Relaxed crystal structures

CuSO4 (Cmcm), relaxed in r2SCAN+rVV10:
{"group": "Cmcm", "cell": {"a": 5.286, "b": 7.64, "c": 6.441}, "sites": [["Cu", "4a", 0, 0, 0], ["S", "4c", 0, 0.3489, 0.25], ["O", "8f", 0, 0.2437, 0.0586], ["O", "8g", 0.2292, 0.4621, 0.25]]}

Cu2O(SO4) (C2/m), relaxed in r2SCAN+rVV10:
{"group": "C2/m", "cell": {"a": 9.308, "b": 6.256, "c": 7.559, "beta": 121.9}, "sites": [["Cu", "4e", 0.25, 0.25, 0], ["Cu", "4i", 0.0715, 0, 0.2202], ["S", "4i", 0.0966, 0.5, 0.3168], ["O", "4i", 0.1491, 0, 0.0211], ["O", "4i", 0.2032, 0.5, 0.5454], ["O", "4i", 0.1941, 0.5, 0.2163], ["O", "8j", -0.0154, 0.3064, 0.2549]]}

Tl2Cu3O4 (C2/m), relaxed in r2SCAN+rVV10:
{"group": "C2/m", "cell": {"a": 9.213, "b": 5.182, "c": 6.059, "beta": 108.44}, "sites": [["Tl", "4i", 0.126, 0, 0.3716], ["Cu", "2b", 0, 0.5, 0], ["Cu", "4e", 0.25, 0.25, 0], ["O", "4i", 0.3747, 0, 0.2103], ["O", "4i", 0.707, 0, 0.2197]]}

Cu2O(SO4) (P-1), relaxed in r2SCAN+rVV10:
{"group": "P-1", "cell": {"a": 5.399, "b": 5.797, "c": 7.53, "alpha": 118.4, "beta": 113.28, "gamma": 67.89}, "sites": [["Cu", "1c", 0, 0.5, 0], ["Cu", "1d", 0.5, 0, 0], ["Cu", "2i", 0.0953, 0.0502, 0.2175], ["S", "2i", 0.5853, 0.6054, 0.3163], ["O", "2i", 0.1327, 0.1655, 0.0237], ["O", "2i", 0.6972, 0.7088, 0.5448], ["O", "2i", 0.6823, 0.7016, 0.2136], ["O", "2i", 0.6633, 0.3055, 0.2406], ["O", "2i", 0.2723, 0.6942, 0.2705]]}

Tl2Cu3O2(SO4)2 (P-1), relaxed in r2SCAN+rVV10:
{"group": "P-1", "cell": {"a": 5.541, "b": 5.832, "c": 8.661, "alpha": 85.69, "beta": 71.78, "gamma": 77.76}, "sites": [["Tl", "2i", 0.3877, 0.2413, 0.6187], ["Cu", "1a", 0, 0, 0], ["Cu", "1c", 0, 0.5, 0], ["Cu", "1d", 0.5, 0, 0], ["S", "2i", 0.0739, 0.2274, 0.2893], ["O", "2i", 0.0075, 0.7529, 0.5362], ["O", "2i", 0.0453, 0.4691, 0.2138], ["O", "2i", 0.0877, 0.9076, 0.7645], ["O", "2i", 0.2314, 0.2053, 0.9331], ["O", "2i", 0.3532, 0.1086, 0.226]]}

TlCu3O4 (Fm-3m), relaxed in r2SCAN+rVV10:
{"group": "Fm-3m", "cell": {"a": 9.238}, "sites": [["Tl", "4a", 0, 0, 0], ["Tl", "4b", 0.5, 0.5, 0.5], ["Cu", "24d", 0, 0.25, 0.25], ["O", "32f", 0.1448, 0.1448, 0.1448]]}

CuO (P42/m), relaxed in r2SCAN+rVV10:
{"group": "P4_2/m", "cell": {"a": 5.392, "c": 5.44}, "sites": [["Cu", "2e", 0, 0, 0.25], ["Cu", "2c", 0, 0.5, 0], ["Cu", "4j", 0.4571, 0.2548, 0], ["O", "8k", 0.1889, 0.3076, 0.2385]]}
